Relaxed surfaces of HfZr4N5 (R-3m)

Miller indices refer to the conventional cell with roughly a = 3.2 Å, c = 41.1 Å. A slab's termination, or an adsorbate's site, needn't be the most stable one. Unless it was free, the lattice is the bulk crystal's, which may come from another functional.

A (01-12) slab (3 Hf, 15 N and 12 Zr atoms), relaxed in RPBE:
30
Lattice="3.2333 0 0 0 13.6819 0 0 0 24.9882" pbc="T T F"
Zr 0 3.936 7.785
N 1.617 2.464 8.266
N 1.617 5.307 8.648
Zr 0 1.119 9.117
N 1.617 13.296 9.652
Hf 0 6.317 9.809
Zr 1.617 3.611 10.393
Zr 0 11.953 10.546
N 1.617 7.543 10.749
N 0 2.108 11.065
N 1.617 10.436 11.105
N 0 4.927 11.441
Zr 1.617 0.679 11.815
Zr 0 8.918 11.757
Hf 1.617 6.077 12.494
N 0 12.918 12.494
Zr 0 3.236 13.231
Zr 1.617 11.475 13.173
N 0 7.227 13.548
N 1.617 1.718 13.884
N 0 10.046 13.924
N 1.617 4.611 14.239
Zr 0 0.201 14.442
Zr 1.617 8.543 14.595
Hf 0 5.837 15.179
N 1.617 12.54 15.336
Zr 0 11.034 15.871
N 1.617 6.847 16.34
N 1.617 9.69 16.722
Zr 0 8.218 17.203

A (01-12) slab with C added as an adsorbate (1 C, 6 Hf, 30 N and 24 Zr atoms), relaxed in RPBE with the first 42 atoms held:
61
Lattice="6.4666 0 0 0 13.6819 0 0 0 24.9882" pbc="T T F"
Zr 0 3.936 6.535
Zr 3.233 3.936 6.535
N 1.617 2.464 7.016
N 4.85 2.464 7.016
N 1.617 5.307 7.398
N 4.85 5.307 7.398
Zr 0 1.119 7.867
Zr 3.233 1.119 7.867
N 1.617 13.296 8.402
N 4.85 13.296 8.402
Hf 0 6.317 8.559
Hf 3.233 6.317 8.559
Zr 1.617 3.611 9.143
Zr 4.85 3.611 9.143
Zr 0 11.953 9.296
Zr 3.233 11.953 9.296
N 1.617 7.543 9.499
N 4.85 7.543 9.499
N 0 2.108 9.815
N 3.233 2.108 9.815
N 1.617 10.436 9.855
N 4.85 10.436 9.855
N 0 4.927 10.191
N 3.233 4.927 10.191
Zr 0 8.918 10.507
Zr 3.233 8.918 10.507
Zr 1.617 0.679 10.565
Zr 4.85 0.679 10.565
Hf 1.617 6.077 11.244
Hf 4.85 6.077 11.244
N 0 12.918 11.244
N 3.233 12.918 11.244
Zr 1.617 11.475 11.923
Zr 4.85 11.475 11.923
Zr 0 3.236 11.981
Zr 3.233 3.236 11.981
N 0 7.227 12.298
N 3.233 7.227 12.298
N 1.617 1.718 12.634
N 4.85 1.718 12.634
N 0 10.046 12.674
N 3.233 10.046 12.674
N 1.617 4.615 12.985
N 4.85 4.611 12.985
Zr 0.004 0.241 13.279
Zr 3.229 0.241 13.279
Zr 1.617 8.561 13.34
Zr 4.85 8.565 13.338
N 1.617 12.383 13.756
Hf 0.001 5.85 13.93
Hf 3.232 5.85 13.93
N 4.85 12.521 14.051
Zr 0.005 11.095 14.715
Zr 3.229 11.095 14.715
C 1.616 13.014 14.996
N 1.617 6.852 15.086
N 4.85 6.861 15.086
N 1.617 9.672 15.463
N 4.85 9.713 15.494
Zr 0 8.227 15.946
Zr 3.233 8.226 15.946

A (01-12) slab with C added as an adsorbate (1 C, 6 Hf, 30 N and 24 Zr atoms), relaxed in RPBE with the first 42 atoms held:
61
Lattice="6.4666 0 0 0 13.6819 0 0 0 24.9882" pbc="T T F"
Zr 0 3.936 6.535
Zr 3.233 3.936 6.535
N 1.617 2.464 7.016
N 4.85 2.464 7.016
N 1.617 5.307 7.398
N 4.85 5.307 7.398
Zr 0 1.119 7.867
Zr 3.233 1.119 7.867
N 1.617 13.296 8.402
N 4.85 13.296 8.402
Hf 0 6.317 8.559
Hf 3.233 6.317 8.559
Zr 1.617 3.611 9.143
Zr 4.85 3.611 9.143
Zr 0 11.953 9.296
Zr 3.233 11.953 9.296
N 1.617 7.543 9.499
N 4.85 7.543 9.499
N 0 2.108 9.815
N 3.233 2.108 9.815
N 1.617 10.436 9.855
N 4.85 10.436 9.855
N 0 4.927 10.191
N 3.233 4.927 10.191
Zr 0 8.918 10.507
Zr 3.233 8.918 10.507
Zr 1.617 0.679 10.565
Zr 4.85 0.679 10.565
Hf 1.617 6.077 11.244
Hf 4.85 6.077 11.244
N 0 12.918 11.244
N 3.233 12.918 11.244
Zr 1.617 11.475 11.923
Zr 4.85 11.475 11.923
Zr 0 3.236 11.981
Zr 3.233 3.236 11.981
N 0 7.227 12.298
N 3.233 7.227 12.298
N 1.617 1.718 12.634
N 4.85 1.718 12.634
N 0 10.046 12.674
N 3.233 10.046 12.674
N 1.617 4.618 12.983
N 4.85 4.623 12.982
Zr 0.004 0.205 13.191
Zr 3.23 0.205 13.191
Zr 1.617 8.544 13.317
Zr 4.85 8.526 13.283
Hf 0.007 5.864 13.969
Hf 3.226 5.864 13.969
N 1.617 12.553 14.105
N 4.85 12.553 14.062
Zr 3.247 11.09 14.742
Zr 6.453 11.09 14.741
N 4.85 6.805 15.132
N 4.85 9.578 15.103
N 1.617 6.796 15.16
N 1.617 9.675 15.392
Zr 3.251 8.27 15.937
Zr 6.449 8.269 15.937
C 4.85 10.071 16.439

A (01-12) slab with C added as an adsorbate (1 C, 6 Hf, 30 N and 24 Zr atoms), relaxed in RPBE with the first 42 atoms held:
61
Lattice="6.4666 0 0 0 13.6819 0 0 0 24.9882" pbc="T T F"
Zr 0 3.936 6.535
Zr 3.233 3.936 6.535
N 1.617 2.464 7.016
N 4.85 2.464 7.016
N 1.617 5.307 7.398
N 4.85 5.307 7.398
Zr 0 1.119 7.867
Zr 3.233 1.119 7.867
N 1.617 13.296 8.402
N 4.85 13.296 8.402
Hf 0 6.317 8.559
Hf 3.233 6.317 8.559
Zr 1.617 3.611 9.143
Zr 4.85 3.611 9.143
Zr 0 11.953 9.296
Zr 3.233 11.953 9.296
N 1.617 7.543 9.499
N 4.85 7.543 9.499
N 0 2.108 9.815
N 3.233 2.108 9.815
N 1.617 10.436 9.855
N 4.85 10.436 9.855
N 0 4.927 10.191
N 3.233 4.927 10.191
Zr 0 8.918 10.507
Zr 3.233 8.918 10.507
Zr 1.617 0.679 10.565
Zr 4.85 0.679 10.565
Hf 1.617 6.077 11.244
Hf 4.85 6.077 11.244
N 0 12.918 11.244
N 3.233 12.918 11.244
Zr 1.617 11.475 11.923
Zr 4.85 11.475 11.923
Zr 0 3.236 11.981
Zr 3.233 3.236 11.981
N 0 7.227 12.298
N 3.233 7.227 12.298
N 1.617 1.718 12.634
N 4.85 1.718 12.634
N 0 10.046 12.674
N 3.233 10.046 12.674
N 1.617 4.614 12.976
N 4.85 4.616 12.986
Zr 3.237 0.197 13.193
Zr 6.463 0.197 13.193
Zr 4.85 8.546 13.294
Zr 1.617 8.551 13.326
Hf 0.008 5.858 13.941
Hf 3.225 5.858 13.941
N 1.617 12.512 14.087
N 4.85 12.535 14.071
Zr 3.238 11.039 14.648
Zr 6.462 11.039 14.648
N 4.85 6.935 15.034
N 1.617 6.783 15.132
N 1.617 9.677 15.435
Zr 0.002 8.257 15.975
Zr 3.231 8.257 15.975
N 4.85 9.979 16.01
C 4.85 9.194 17.127

A (01-12) slab (6 Hf, 30 N and 24 Zr atoms), relaxed in RPBE with the first 42 atoms held:
60
Lattice="6.4666 0 0 0 13.6819 0 0 0 24.9882" pbc="T T F"
Zr 0 3.936 6.535
Zr 3.233 3.936 6.535
N 1.617 2.464 7.016
N 4.85 2.464 7.016
N 1.617 5.307 7.398
N 4.85 5.307 7.398
Zr 0 1.119 7.867
Zr 3.233 1.119 7.867
N 1.617 13.296 8.402
N 4.85 13.296 8.402
Hf 0 6.317 8.559
Hf 3.233 6.317 8.559
Zr 1.617 3.611 9.143
Zr 4.85 3.611 9.143
Zr 0 11.953 9.296
Zr 3.233 11.953 9.296
N 1.617 7.543 9.499
N 4.85 7.543 9.499
N 0 2.108 9.815
N 3.233 2.108 9.815
N 1.617 10.436 9.855
N 4.85 10.436 9.855
N 0 4.927 10.191
N 3.233 4.927 10.191
Zr 0 8.918 10.507
Zr 3.233 8.918 10.507
Zr 1.617 0.679 10.565
Zr 4.85 0.679 10.565
Hf 1.617 6.077 11.244
Hf 4.85 6.077 11.244
N 0 12.918 11.244
N 3.233 12.918 11.244
Zr 1.617 11.475 11.923
Zr 4.85 11.475 11.923
Zr 0 3.236 11.981
Zr 3.233 3.236 11.981
N 0 7.227 12.298
N 3.233 7.227 12.298
N 1.617 1.718 12.634
N 4.85 1.718 12.634
N 0 10.046 12.674
N 3.233 10.046 12.674
N 1.617 4.612 12.986
N 4.85 4.613 12.986
Zr 0 0.2 13.192
Zr 3.233 0.201 13.192
Zr 1.617 8.544 13.343
Zr 4.85 8.545 13.344
Hf 0 5.84 13.931
Hf 3.233 5.84 13.931
N 1.617 12.538 14.082
N 4.85 12.538 14.085
Zr 0.001 11.034 14.619
Zr 3.233 11.033 14.619
N 1.617 6.85 15.088
N 4.85 6.85 15.088
N 1.617 9.692 15.471
N 4.85 9.692 15.47
Zr 0 8.217 15.955
Zr 3.233 8.217 15.955
